Relaxed structures from a DFT study of gaseous SiHCl2; name: dichlorosilyl radical

They can include metastable forms and fragments. An ion may have rearranged or come apart. Learned potentials proposed many of the starting structures.

The cation of SiHCl2 (2 Cl, 1 H and 1 Si atoms, charge +1, singlet), relaxed in ωB97X-D3(BJ):
4
pbc="F F F"
Si 0.043 -0.068 -0.083
H 0.576 -0.926 -1.139
Cl 0.169 1.862 -0.257
Cl -0.788 -0.868 1.479

The anion of SiHCl2 (2 Cl, 1 H and 1 Si atoms, charge -1, singlet), relaxed in ωB97X-D3(BJ):
4
pbc="F F F"
Si -0.581 -0.099 -0.517
H 0.722 -0.798 -0.903
Cl 0.425 1.827 -0.112
Cl -0.566 -0.93 1.532
